Relaxed structures from a DFT study of Au on Hf's site in HfO2 (P21/c)

They can include metastable forms and reference structures, such as a clean host or a free molecule. Learned potentials proposed many of the starting structures, and made any amorphous part.

A periodic cell (1 Au, 47 Hf and 96 O atoms, charge +1), relaxed in r2SCAN:
144
Lattice="-4.2421 10.3633 -5.2226 4.2421 10.3633 5.2226 11.0983 -5.1817 -5.2226" pbc="T T T"
Hf 7.736 7.561 -8.926
O 6.172 6.444 -7.946
O 6.657 3.926 -7.691
O 6.656 9.115 -7.721
O 8.483 1.729 -7.033
O 3.373 6.91 -7.014
O 8.481 6.901 -7.022
Hf -0.034 7.987 -6.761
Hf 5.09 2.737 -6.743
Hf 5.1 7.971 -6.743
Hf 7.26 0.256 -6.327
Hf 2.212 5.392 -6.308
Hf 7.335 5.389 -6.321
Hf 2.182 10.517 -6.302
Hf 7.323 10.568 -6.309
O 9.041 9.496 -6.051
O 8.993 -0.824 -5.961
O 3.967 4.314 -6.037
O 9.051 4.325 -6.038
O -1.204 9.49 -6.029
O 3.917 9.489 -6.029
O 5.588 1.154 -5.527
O 0.63 11.677 -5.38
O 10.858 11.694 -5.355
O 10.851 -3.828 -5.329
O 10.844 1.341 -5.323
O 0.637 6.514 -5.339
O 5.754 6.464 -5.332
O 10.85 6.513 -5.349
O 5.742 11.691 -5.328
O 1.126 9.027 -5.121
O 6.224 9 -5.111
O 6.232 3.664 -5.039
O 7.956 0.971 -4.376
O 2.947 6.032 -4.409
O 8.046 6.008 -4.404
O -2.179 11.235 -4.411
O 2.952 11.239 -4.448
O 8.042 11.201 -4.406
Hf 9.812 5.016 -4.172
Hf 9.747 -0.186 -4.1
Hf 4.657 4.938 -4.148
Hf -0.464 10.143 -4.138
Hf 4.662 10.127 -4.129
Hf 9.776 10.137 -4.147
Hf 9.766 15.317 -4.115
Hf 11.996 2.376 -3.707
Hf 1.761 7.545 -3.699
Hf 6.876 7.532 -3.692
Hf 12.004 7.576 -3.7
Hf 1.774 12.737 -3.713
Hf 6.882 12.719 -3.685
Hf 11.998 12.737 -3.713
Au 6.97 2.487 -3.459
O 8.577 -1.697 -3.396
O 8.696 3.432 -3.416
O 3.493 3.462 -3.391
O -1.628 8.645 -3.419
O 3.479 8.63 -3.422
O 8.599 8.614 -3.439
O -1.633 13.82 -3.427
O 3.488 13.822 -3.421
O 8.599 13.798 -3.431
O 5.37 1.334 -2.807
O 10.431 11.636 -2.785
O 10.421 1.269 -2.707
O 0.188 6.437 -2.721
O 5.302 6.385 -2.705
O 10.438 6.454 -2.736
O 0.196 11.622 -2.746
O 5.286 11.597 -2.722
O 5.313 16.8 -2.724
O 5.772 -1.23 -2.512
O 0.683 3.926 -2.48
O 5.889 3.913 -2.501
O 10.902 3.944 -2.503
O 0.686 9.104 -2.508
O 5.791 9.075 -2.499
O 10.895 9.128 -2.507
O 0.688 14.288 -2.513
O 5.801 14.284 -2.496
O 2.52 1.706 -1.799
O 7.672 1.687 -1.794
O 12.714 1.739 -1.789
O 2.497 6.902 -1.799
O 7.634 6.881 -1.812
O 12.727 6.941 -1.786
O 2.505 12.082 -1.818
O 7.577 12.082 -1.804
O 2.504 17.261 -1.809
Hf -0.905 2.848 -1.491
Hf 4.195 2.806 -1.512
Hf 9.442 2.828 -1.47
Hf -0.894 7.984 -1.524
Hf 4.217 7.977 -1.516
Hf 9.344 7.987 -1.528
Hf -0.882 13.171 -1.543
Hf 4.225 13.166 -1.522
Hf 1.31 0.217 -1.08
Hf 1.316 5.403 -1.08
Hf 11.577 5.425 -1.085
Hf 1.338 10.573 -1.104
Hf 6.419 10.56 -1.082
Hf 1.328 15.76 -1.095
Hf 6.478 5.416 -1.049
O 3.043 4.316 -0.806
O 8.175 4.279 -0.802
O 13.283 4.332 -0.811
O 8.105 9.431 -0.809
O 3.049 9.497 -0.811
O 3.049 14.665 -0.802
O 4.881 6.516 -0.103
O 9.981 6.497 -0.12
O 4.856 11.699 -0.104
O 5.356 3.84 0.097
O 10.504 3.845 0.119
O 0.219 3.874 0.137
O 0.262 9.034 0.107
O 5.342 9.029 0.119
O 10.472 8.994 0.101
O 0.252 14.203 0.1
O 5.373 14.207 0.12
O 0.241 19.4 0.123
O 7.198 6.049 0.814
O 2.068 6.051 0.815
O 12.296 6.056 0.818
O 2.063 11.243 0.808
O 7.17 11.227 0.809
O 2.077 16.42 0.795
Hf 8.913 10.157 1.029
Hf 3.792 4.969 1.091
Hf 8.92 4.961 1.098
Hf 3.782 10.155 1.096
Hf 3.794 15.333 1.085
Hf 6.004 7.569 1.527
Hf 11.115 7.556 1.521
Hf 5.998 12.731 1.528
O 2.608 8.644 1.804
O 7.722 8.637 1.797
O 2.604 13.855 1.836
O 4.429 6.44 2.496
O 4.429 11.633 2.512
O 4.921 9.109 2.729
Hf 3.349 7.989 3.702

A periodic cell (1 Au, 47 Hf and 96 O atoms, charge -1), relaxed in r2SCAN:
144
Lattice="-4.2421 10.3633 -5.2226 4.2421 10.3633 5.2226 11.0983 -5.1817 -5.2226" pbc="T T T"
Hf 7.842 7.602 -8.915
O 6.2 6.429 -7.919
O 6.674 3.92 -7.724
O 6.667 9.132 -7.737
O 8.47 1.724 -7.015
O 3.37 6.92 -7.005
O 8.401 7.006 -6.934
Hf 5.112 7.985 -6.753
Hf 5.092 2.816 -6.749
Hf -0.029 7.986 -6.748
Hf 7.308 0.21 -6.305
Hf 2.195 5.402 -6.304
Hf 7.295 5.382 -6.294
Hf 2.194 10.587 -6.296
Hf 7.26 10.615 -6.332
O -1.186 9.506 -6.061
O 3.935 9.509 -6.05
O 9.074 9.713 -6.147
O 9.027 -0.872 -6.038
O 3.931 4.337 -6.045
O 9.034 4.324 -6.047
Au 9.899 7.943 -6.049
O 0.611 11.696 -5.357
O 10.861 -3.843 -5.329
O 5.733 1.338 -5.337
O 10.839 1.323 -5.334
O 10.897 6.385 -5.317
O 0.616 6.517 -5.33
O 5.728 6.519 -5.316
O 5.718 11.719 -5.333
O 10.846 11.699 -5.326
O 6.234 3.848 -5.12
O 1.124 9.021 -5.111
O 6.245 9.037 -5.124
O 8.038 0.845 -4.403
O 2.923 6.023 -4.392
O 8.047 6.032 -4.39
O -2.199 11.163 -4.366
O 2.938 11.228 -4.416
O 8.02 11.238 -4.4
Hf 9.775 -0.222 -4.143
Hf 9.77 4.93 -4.12
Hf 4.654 4.962 -4.131
Hf -0.438 10.141 -4.125
Hf 4.64 10.155 -4.141
Hf 9.745 10.214 -4.113
Hf 9.794 15.345 -4.127
Hf 6.861 2.362 -3.703
Hf 11.998 2.37 -3.705
Hf 12.026 7.517 -3.658
Hf 1.753 7.55 -3.694
Hf 6.867 7.56 -3.695
Hf 12.005 12.729 -3.708
Hf 1.704 12.761 -3.664
Hf 6.864 12.759 -3.689
O -1.603 13.798 -3.636
O 3.501 3.42 -3.457
O 8.605 -1.742 -3.429
O 8.593 3.425 -3.438
O -1.608 8.595 -3.436
O 3.49 8.622 -3.439
O 8.58 8.668 -3.435
O 3.535 13.782 -3.448
O 8.605 13.82 -3.428
O 0.327 11.483 -2.786
O 5.299 1.249 -2.729
O 10.397 1.265 -2.729
O 0.186 6.411 -2.719
O 5.299 6.434 -2.72
O 10.413 6.44 -2.722
O 5.315 11.613 -2.72
O 10.402 11.63 -2.721
O 5.301 16.797 -2.718
O 0.87 14.408 -2.634
O 5.791 -1.259 -2.495
O 0.687 3.915 -2.5
O 5.804 3.927 -2.527
O 10.891 3.936 -2.493
O 0.689 9.032 -2.482
O 5.795 9.105 -2.5
O 10.899 9.117 -2.494
O 5.817 14.298 -2.492
O 7.6 1.737 -1.8
O 2.478 1.752 -1.772
O 12.674 1.799 -1.77
O 2.492 6.93 -1.793
O 7.61 6.924 -1.8
O 12.729 6.909 -1.78
O 2.53 12.1 -1.784
O 7.611 12.103 -1.786
O 2.487 17.264 -1.8
Hf -0.866 2.806 -1.507
Hf 4.224 2.814 -1.526
Hf 9.32 2.814 -1.523
Hf -0.889 7.972 -1.515
Hf 4.226 7.985 -1.523
Hf 9.336 7.993 -1.527
Hf 4.224 13.176 -1.53
Hf 1.345 10.575 -1.15
Hf 1.329 0.213 -1.077
Hf 1.347 5.395 -1.085
Hf 6.426 5.395 -1.091
Hf 11.549 5.392 -1.069
Hf 6.436 10.58 -1.088
Hf 1.298 15.732 -1.148
O 3.099 4.387 -0.895
O 8.173 4.343 -0.833
O 13.285 4.346 -0.809
O 3.073 9.505 -0.825
O 8.169 9.512 -0.82
O 3.057 14.691 -0.821
O 4.882 6.53 -0.112
O 9.984 6.528 -0.109
O 4.874 11.702 -0.11
O 5.372 3.833 0.048
O 0.242 3.85 0.099
O 10.474 3.856 0.115
O 0.243 9.006 0.116
O 5.369 9.032 0.114
O 10.47 9.028 0.118
O 0.231 14.183 0.142
O 5.364 14.211 0.115
O 0.246 19.385 0.111
O 7.175 6.04 0.811
O 12.29 6.04 0.833
O 2.06 6.051 0.819
O 2.074 11.219 0.808
O 7.167 11.207 0.829
O 2.034 16.364 0.823
Hf 3.807 4.926 1.109
Hf 8.887 4.961 1.091
Hf 3.794 10.146 1.086
Hf 8.895 10.139 1.094
Hf 3.776 15.325 1.082
Hf 5.989 7.548 1.524
Hf 11.114 7.557 1.532
Hf 6 12.738 1.525
O 2.611 8.647 1.797
O 7.73 8.617 1.787
O 2.616 13.806 1.806
O 4.389 6.481 2.506
O 4.425 11.618 2.501
O 4.926 9.116 2.725
Hf 3.345 7.992 3.703

The perfect supercell (48 Hf and 96 O atoms), relaxed in HSEsol:
144
Lattice="-4.2175 10.3054 -5.1754 4.2175 10.3054 5.1754 11.0328 -5.1527 -5.1754" pbc="T T T"
Hf 7.699 7.515 -8.839
O 6.138 6.4 -7.866
O 6.626 3.905 -7.66
O 6.626 9.058 -7.66
O 8.424 1.733 -6.947
O 3.341 6.886 -6.947
O 8.424 6.886 -6.947
Hf 5.065 2.79 -6.687
Hf -0.018 7.943 -6.687
Hf 5.065 7.943 -6.687
Hf 7.266 0.214 -6.251
Hf 2.182 5.367 -6.251
Hf 7.266 5.367 -6.251
Hf 2.182 10.519 -6.251
Hf 7.266 10.519 -6.251
O 8.99 -0.843 -5.991
O 3.907 4.309 -5.991
O 8.99 4.309 -5.991
O -1.177 9.462 -5.991
O 3.907 9.462 -5.991
O 8.99 9.462 -5.991
O 10.789 -3.824 -5.278
O 5.705 1.329 -5.278
O 10.789 1.329 -5.278
O 0.622 6.482 -5.278
O 5.705 6.482 -5.278
O 10.789 6.482 -5.278
O 0.622 11.634 -5.278
O 5.705 11.634 -5.278
O 10.789 11.634 -5.278
O 6.193 3.824 -5.072
O 1.109 8.977 -5.072
O 6.193 8.977 -5.072
O 7.991 0.844 -4.359
O 2.908 5.996 -4.359
O 7.991 5.996 -4.359
O -2.175 11.149 -4.359
O 2.908 11.149 -4.359
O 7.991 11.149 -4.359
Hf 9.716 -0.214 -4.099
Hf 4.632 4.939 -4.099
Hf 9.716 4.939 -4.099
Hf -0.451 10.092 -4.099
Hf 4.632 10.092 -4.099
Hf 9.716 10.092 -4.099
Hf 9.716 15.244 -4.099
Hf 6.833 2.363 -3.663
Hf 11.916 2.363 -3.663
Hf 1.749 7.515 -3.663
Hf 6.833 7.515 -3.663
Hf 11.916 7.515 -3.663
Hf 1.749 12.668 -3.663
Hf 6.833 12.668 -3.663
Hf 11.916 12.668 -3.663
O 8.557 -1.733 -3.403
O 3.474 3.42 -3.403
O 8.557 3.42 -3.403
O -1.61 8.573 -3.403
O 3.474 8.573 -3.403
O 8.557 8.573 -3.403
O -1.61 13.725 -3.403
O 3.474 13.725 -3.403
O 8.557 13.725 -3.403
O 5.272 1.248 -2.69
O 10.355 1.248 -2.69
O 0.188 6.4 -2.69
O 5.272 6.4 -2.69
O 10.355 6.4 -2.69
O 0.188 11.553 -2.69
O 5.272 11.553 -2.69
O 10.355 11.553 -2.69
O 5.272 16.706 -2.69
O 5.76 -1.247 -2.484
O 0.677 3.905 -2.484
O 5.76 3.905 -2.484
O 10.844 3.905 -2.484
O 0.677 9.058 -2.484
O 5.76 9.058 -2.484
O 10.844 9.058 -2.484
O 0.677 14.211 -2.484
O 5.76 14.211 -2.484
O 2.475 1.733 -1.771
O 7.559 1.733 -1.771
O 12.642 1.733 -1.771
O 2.475 6.886 -1.771
O 7.559 6.886 -1.771
O 12.642 6.886 -1.771
O 2.475 12.038 -1.771
O 7.559 12.038 -1.771
O 2.475 17.191 -1.771
Hf -0.884 2.79 -1.511
Hf 4.199 2.79 -1.511
Hf 9.283 2.79 -1.511
Hf -0.884 7.943 -1.511
Hf 4.199 7.943 -1.511
Hf 9.283 7.943 -1.511
Hf -0.884 13.096 -1.511
Hf 4.199 13.096 -1.511
Hf 1.316 0.214 -1.075
Hf 1.316 5.367 -1.075
Hf 6.4 5.367 -1.075
Hf 11.483 5.367 -1.075
Hf 1.316 10.519 -1.075
Hf 6.4 10.519 -1.075
Hf 1.316 15.672 -1.075
O 3.041 4.309 -0.815
O 8.124 4.309 -0.815
O 13.208 4.309 -0.815
O 3.041 9.462 -0.815
O 8.124 9.462 -0.815
O 3.041 14.615 -0.815
O 4.839 6.482 -0.102
O 9.923 6.482 -0.102
O 4.839 11.634 -0.102
O 0.244 3.824 0.103
O 5.327 3.824 0.103
O 10.41 3.824 0.103
O 0.244 8.977 0.103
O 5.327 8.977 0.103
O 10.41 8.977 0.103
O 0.244 14.129 0.103
O 5.327 14.129 0.103
O 0.244 19.282 0.103
O 2.042 5.996 0.817
O 7.126 5.996 0.817
O 12.209 5.996 0.817
O 2.042 11.149 0.817
O 7.126 11.149 0.817
O 2.042 16.302 0.817
Hf 3.767 4.939 1.077
Hf 8.85 4.939 1.077
Hf 3.766 10.092 1.077
Hf 8.85 10.092 1.077
Hf 3.767 15.244 1.077
Hf 5.967 7.515 1.512
Hf 11.05 7.515 1.512
Hf 5.967 12.668 1.512
O 2.608 8.573 1.772
O 7.691 8.573 1.772
O 2.608 13.725 1.772
O 4.406 6.4 2.485
O 4.406 11.553 2.485
O 4.894 9.058 2.691
Hf 3.334 7.943 3.664

A periodic cell (1 Au, 47 Hf and 96 O atoms, charge +2, net moment 1 μB), relaxed in HSEsol:
144
Lattice="-4.2175 10.3054 -5.1754 4.2175 10.3054 5.1754 11.0328 -5.1527 -5.1754" pbc="T T T"
Hf 7.695 7.526 -8.848
O 6.14 6.42 -7.872
O 6.613 9.071 -7.663
O 6.615 3.924 -7.642
O 8.429 1.722 -6.963
O 3.341 6.89 -6.942
O 8.425 6.878 -6.947
Hf 5.029 2.797 -6.751
Hf -0.039 7.917 -6.679
Hf 5.073 7.923 -6.684
Hf 7.268 0.219 -6.291
Hf 7.306 5.374 -6.269
Hf 2.187 5.366 -6.25
Hf 2.175 10.447 -6.23
Hf 7.277 10.507 -6.249
O 3.961 4.34 -6.006
O 9 4.308 -5.991
O 3.906 9.449 -5.978
O -1.177 9.455 -5.997
O 8.995 9.458 -6.003
O 8.951 -0.812 -5.926
O 5.465 1.136 -5.483
O 10.793 -3.81 -5.279
O 10.769 1.331 -5.266
O 5.729 6.417 -5.279
O 0.635 6.477 -5.273
O 10.786 6.47 -5.29
O 0.635 11.614 -5.335
O 5.704 11.629 -5.273
O 10.787 11.63 -5.28
O 6.187 8.943 -5.07
O 1.117 8.97 -5.071
O 6.166 3.532 -5.002
O 2.925 5.98 -4.354
O -2.175 11.156 -4.364
O 2.927 11.157 -4.394
O 7.831 0.96 -4.343
O 7.977 5.945 -4.34
O 7.981 11.127 -4.35
Hf 9.696 -0.184 -4.061
Hf 4.631 4.917 -4.113
Hf 9.748 4.977 -4.133
Hf -0.459 10.09 -4.103
Hf 4.638 10.072 -4.09
Hf 9.713 10.083 -4.112
Hf 9.723 15.259 -4.103
Hf 11.924 2.364 -3.672
Hf 1.755 7.505 -3.654
Hf 6.839 7.499 -3.65
Hf 11.935 7.525 -3.672
Hf 1.762 12.668 -3.68
Hf 6.823 12.655 -3.665
Hf 11.925 12.667 -3.676
O 8.526 -1.682 -3.37
Au 6.912 2.462 -3.42
O 3.486 3.428 -3.377
O 8.613 3.388 -3.403
O 8.57 8.542 -3.416
O -1.612 8.581 -3.401
O 3.48 8.562 -3.397
O -1.614 13.727 -3.402
O 3.482 13.724 -3.407
O 8.548 13.73 -3.432
O 5.345 1.325 -2.823
O 10.346 1.261 -2.679
O 5.285 6.344 -2.671
O 0.19 6.398 -2.684
O 10.37 6.417 -2.698
O 5.263 11.537 -2.687
O 0.197 11.555 -2.715
O 10.356 11.561 -2.714
O 5.279 16.705 -2.685
O 5.719 -1.236 -2.474
O 0.679 3.901 -2.467
O 5.871 3.879 -2.491
O 10.823 3.923 -2.497
O 5.77 9.037 -2.478
O 0.681 9.053 -2.491
O 10.85 9.072 -2.493
O 0.684 14.206 -2.499
O 5.767 14.21 -2.484
O 2.499 1.712 -1.775
O 7.604 1.696 -1.784
O 12.618 1.749 -1.759
O 2.476 6.877 -1.766
O 12.641 6.914 -1.766
O 2.481 12.031 -1.792
O 7.525 12.056 -1.779
O 2.465 17.179 -1.772
O 7.566 6.914 -1.741
Hf -0.889 2.811 -1.493
Hf 4.169 2.795 -1.502
Hf 9.379 2.811 -1.466
Hf -0.88 7.939 -1.514
Hf 4.199 7.931 -1.503
Hf 9.314 7.934 -1.518
Hf -0.868 13.095 -1.527
Hf 4.197 13.098 -1.511
Hf 1.31 0.208 -1.075
Hf 1.305 5.371 -1.067
Hf 11.505 5.389 -1.076
Hf 1.332 10.511 -1.091
Hf 6.37 10.522 -1.074
Hf 1.313 15.664 -1.075
Hf 6.439 5.385 -1.034
O 3.029 4.299 -0.808
O 8.139 4.283 -0.815
O 13.215 4.329 -0.823
O 3.05 9.457 -0.814
O 8.169 9.521 -0.843
O 3.04 14.603 -0.804
O 4.845 6.479 -0.089
O 9.927 6.471 -0.106
O 4.834 11.639 -0.099
O 5.323 3.822 0.083
O 10.438 3.827 0.104
O 0.204 3.85 0.128
O 0.256 8.977 0.096
O 5.332 8.977 0.103
O 10.405 8.963 0.112
O 0.245 14.119 0.092
O 5.342 14.13 0.109
O 0.241 19.287 0.108
O 2.038 5.996 0.82
O 7.134 5.988 0.828
O 12.222 6.022 0.811
O 7.104 11.127 0.831
O 2.047 11.159 0.809
O 2.05 16.31 0.807
Hf 3.765 4.938 1.08
Hf 8.864 4.939 1.087
Hf 8.814 10.045 1.096
Hf 3.766 10.095 1.083
Hf 3.772 15.246 1.077
Hf 5.94 7.508 1.519
Hf 11.051 7.516 1.514
Hf 5.963 12.665 1.517
O 7.679 8.534 1.76
O 2.604 8.575 1.774
O 2.599 13.757 1.804
O 4.39 6.395 2.492
O 4.405 11.565 2.496
O 4.891 9.054 2.692
Hf 3.327 7.941 3.669

A periodic cell (1 Au, 47 Hf and 96 O atoms, charge +1), relaxed in HSEsol:
144
Lattice="-4.2175 10.3054 -5.1754 4.2175 10.3054 5.1754 11.0328 -5.1527 -5.1754" pbc="T T T"
Hf 7.688 7.522 -8.844
O 6.137 6.408 -7.866
O 6.612 9.067 -7.66
O 6.616 3.903 -7.626
O 8.429 1.727 -6.965
O 8.424 6.872 -6.951
O 3.346 6.883 -6.944
Hf 5.062 2.719 -6.682
Hf -0.032 7.94 -6.7
Hf 5.071 7.926 -6.684
Hf 7.214 0.253 -6.269
Hf 7.291 5.356 -6.261
Hf 7.276 10.508 -6.25
Hf 2.201 5.359 -6.248
Hf 2.171 10.458 -6.246
O 3.957 4.303 -5.989
O 9.004 4.31 -5.991
O -1.19 9.449 -5.982
O 3.902 9.45 -5.982
O 8.994 9.454 -6.004
O 8.942 -0.809 -5.91
O 5.551 1.143 -5.476
O 10.788 -3.806 -5.272
O 10.781 1.335 -5.267
O 5.723 6.428 -5.276
O 0.638 6.477 -5.282
O 10.787 6.476 -5.292
O 0.631 11.613 -5.328
O 5.708 11.629 -5.273
O 10.796 11.629 -5.299
O 1.118 8.975 -5.083
O 6.185 8.95 -5.072
O 6.201 3.62 -4.983
O 2.927 5.985 -4.361
O 7.992 5.964 -4.358
O 7.986 11.127 -4.359
O -2.172 11.163 -4.364
O 2.929 11.167 -4.404
O 7.894 0.983 -4.323
Hf 9.684 -0.179 -4.066
Hf 4.637 4.909 -4.112
Hf 9.751 4.984 -4.133
Hf -0.459 10.088 -4.104
Hf 4.636 10.073 -4.093
Hf 9.718 10.083 -4.113
Hf 9.709 15.234 -4.079
Hf 11.925 2.365 -3.672
Hf 1.751 7.503 -3.664
Hf 6.834 7.492 -3.657
Hf 11.929 7.534 -3.665
Hf 1.763 12.667 -3.678
Hf 6.84 12.651 -3.651
Hf 11.927 12.667 -3.678
O 8.528 -1.691 -3.37
Au 6.926 2.474 -3.423
O 3.481 3.433 -3.366
O 8.622 3.407 -3.394
O -1.611 8.586 -3.396
O 3.467 8.571 -3.399
O 8.555 8.555 -3.416
O -1.617 13.731 -3.404
O 3.474 13.734 -3.396
O 8.556 13.709 -3.407
O 5.357 1.339 -2.792
O 10.373 11.569 -2.753
O 10.358 1.264 -2.677
O 5.275 6.345 -2.672
O 0.19 6.399 -2.689
O 10.377 6.415 -2.703
O 5.257 11.532 -2.69
O 0.197 11.556 -2.714
O 5.285 16.706 -2.69
O 5.735 -1.22 -2.497
O 0.676 3.904 -2.465
O 5.867 3.879 -2.484
O 10.831 3.923 -2.49
O 5.756 9.025 -2.484
O 0.681 9.053 -2.494
O 10.829 9.077 -2.493
O 0.681 14.208 -2.498
O 5.766 14.205 -2.48
O 2.5 1.707 -1.777
O 7.618 1.692 -1.789
O 12.63 1.741 -1.765
O 2.475 6.874 -1.775
O 7.583 6.851 -1.789
O 12.643 6.912 -1.763
O 2.484 12.024 -1.795
O 7.525 12.027 -1.779
O 2.482 17.176 -1.784
Hf -0.901 2.83 -1.479
Hf 4.173 2.79 -1.501
Hf 9.386 2.812 -1.462
Hf -0.887 7.937 -1.514
Hf 4.194 7.93 -1.504
Hf 9.29 7.94 -1.516
Hf -0.877 13.094 -1.53
Hf 4.203 13.09 -1.509
Hf 1.302 0.214 -1.068
Hf 1.307 5.37 -1.067
Hf 11.506 5.391 -1.074
Hf 1.328 10.512 -1.091
Hf 6.381 10.5 -1.07
Hf 1.32 15.669 -1.084
Hf 6.438 5.382 -1.038
O 3.032 4.302 -0.806
O 8.133 4.263 -0.799
O 13.211 4.319 -0.81
O 8.061 9.385 -0.806
O 3.038 9.453 -0.81
O 3.038 14.593 -0.802
O 4.855 6.479 -0.095
O 9.925 6.462 -0.11
O 4.83 11.634 -0.094
O 5.323 3.818 0.088
O 10.442 3.825 0.11
O 0.212 3.854 0.129
O 10.411 8.945 0.093
O 0.257 8.981 0.099
O 5.308 8.977 0.11
O 0.247 14.122 0.09
O 5.341 14.126 0.111
O 0.237 19.29 0.115
O 2.049 6.006 0.815
O 7.15 6.004 0.815
O 12.218 6.013 0.818
O 2.044 11.169 0.808
O 7.121 11.153 0.81
O 2.059 16.317 0.794
Hf 8.86 10.101 1.018
Hf 3.771 4.942 1.079
Hf 8.868 4.936 1.088
Hf 3.761 10.1 1.085
Hf 3.773 15.248 1.073
Hf 5.968 7.527 1.515
Hf 11.048 7.516 1.509
Hf 5.962 12.661 1.518
O 2.599 8.584 1.781
O 7.685 8.576 1.775
O 2.594 13.767 1.812
O 4.405 6.403 2.482
O 4.404 11.568 2.498
O 4.89 9.06 2.698
Hf 3.331 7.943 3.668

A periodic cell (1 Au, 47 Hf and 96 O atoms, charge -1), relaxed in HSEsol:
144
Lattice="-4.2175 10.3054 -5.1754 4.2175 10.3054 5.1754 11.0328 -5.1527 -5.1754" pbc="T T T"
Hf 7.796 7.559 -8.833
O 6.168 6.393 -7.84
O 6.633 3.9 -7.662
O 6.626 9.08 -7.673
O 8.414 1.726 -6.945
O 3.343 6.892 -6.935
O 8.357 6.979 -6.86
Hf 5.064 2.8 -6.689
Hf -0.027 7.94 -6.688
Hf 5.083 7.939 -6.694
Hf 7.219 10.552 -6.271
Hf 7.264 0.207 -6.246
Hf 2.18 5.37 -6.246
Hf 7.255 5.355 -6.238
Hf 2.18 10.527 -6.238
O 9.02 9.648 -6.094
O 8.981 -0.856 -5.991
O 3.914 4.323 -5.997
O 8.987 4.309 -5.999
Au 9.84 7.903 -5.992
O -1.172 9.466 -6.015
O 3.919 9.467 -6.003
O 10.8 -3.819 -5.272
O 5.701 1.331 -5.28
O 10.778 1.318 -5.277
O 10.824 6.362 -5.269
O 0.614 6.481 -5.275
O 5.698 6.483 -5.262
O 0.609 11.631 -5.301
O 10.782 11.633 -5.271
O 5.687 11.653 -5.276
O 6.196 3.827 -5.081
O 1.115 8.969 -5.073
O 6.205 8.985 -5.083
O 7.984 0.83 -4.357
O 2.915 11.156 -4.37
O 7.967 11.163 -4.355
O 2.899 5.978 -4.345
O 7.995 5.991 -4.345
O -2.197 11.085 -4.318
Hf 9.719 -0.219 -4.107
Hf 4.628 4.936 -4.095
Hf 9.713 4.905 -4.086
Hf -0.434 10.087 -4.089
Hf 4.614 10.1 -4.104
Hf 9.69 10.158 -4.075
Hf 9.738 15.261 -4.091
Hf 6.82 2.352 -3.668
Hf 11.924 2.359 -3.67
Hf 1.742 7.51 -3.659
Hf 6.825 7.519 -3.66
Hf 6.823 12.688 -3.654
Hf 11.932 12.66 -3.672
Hf 11.951 7.478 -3.625
Hf 1.692 12.69 -3.627
O -1.582 13.703 -3.625
O 8.561 -1.743 -3.405
O 3.488 3.388 -3.433
O 8.55 3.397 -3.414
O -1.592 8.535 -3.414
O 3.477 8.562 -3.415
O 8.537 8.608 -3.41
O 3.517 13.695 -3.423
O 8.562 13.731 -3.404
O 0.325 11.418 -2.753
O 5.27 1.242 -2.697
O 10.338 1.257 -2.696
O 0.187 6.374 -2.686
O 5.27 6.397 -2.689
O 10.354 6.402 -2.69
O 5.286 11.548 -2.688
O 10.344 11.564 -2.687
O 5.272 16.702 -2.686
O 0.859 14.328 -2.612
O 5.756 -1.251 -2.481
O 0.68 3.895 -2.486
O 5.768 3.906 -2.51
O 10.828 3.913 -2.478
O 0.682 8.984 -2.469
O 5.758 9.055 -2.485
O 10.833 9.067 -2.481
O 5.779 14.219 -2.478
O 7.55 1.737 -1.778
O 2.469 6.905 -1.768
O 7.558 6.895 -1.777
O 12.647 6.882 -1.756
O 2.508 12.041 -1.759
O 7.56 12.045 -1.763
O 2.466 17.178 -1.775
O 2.455 1.756 -1.747
O 12.595 1.794 -1.748
Hf -0.861 2.788 -1.496
Hf 4.199 2.797 -1.512
Hf 9.268 2.796 -1.51
Hf -0.882 7.926 -1.505
Hf 4.201 7.939 -1.51
Hf 9.281 7.947 -1.514
Hf 4.199 13.101 -1.519
Hf 1.32 0.21 -1.065
Hf 1.338 5.363 -1.073
Hf 6.387 5.363 -1.078
Hf 11.48 5.36 -1.058
Hf 1.332 10.514 -1.135
Hf 6.397 10.519 -1.075
Hf 1.29 15.644 -1.133
O 3.093 4.381 -0.9
O 8.133 4.329 -0.832
O 13.214 4.332 -0.809
O 3.062 9.464 -0.825
O 8.128 9.469 -0.819
O 3.046 14.62 -0.82
O 4.855 6.495 -0.103
O 9.927 6.491 -0.1
O 4.847 11.638 -0.101
O 5.339 3.811 0.043
O 0.239 3.828 0.091
O 10.41 3.833 0.106
O 0.24 8.958 0.107
O 5.335 8.981 0.106
O 10.407 8.976 0.108
O 0.217 14.099 0.13
O 5.33 14.131 0.106
O 0.242 19.274 0.102
O 2.041 6.005 0.819
O 7.127 5.997 0.81
O 12.212 5.995 0.833
O 2.05 11.144 0.808
O 7.117 11.134 0.829
O 2.012 16.259 0.824
Hf 3.786 4.902 1.096
Hf 8.836 4.935 1.08
Hf 3.772 10.092 1.074
Hf 8.844 10.085 1.082
Hf 3.755 15.241 1.071
Hf 5.954 7.509 1.512
Hf 11.048 7.516 1.52
Hf 5.964 12.668 1.513
O 2.602 8.587 1.774
O 7.692 8.558 1.765
O 2.607 13.716 1.782
O 4.367 6.444 2.49
O 4.4 11.552 2.486
O 4.894 9.066 2.693
Hf 3.327 7.945 3.667
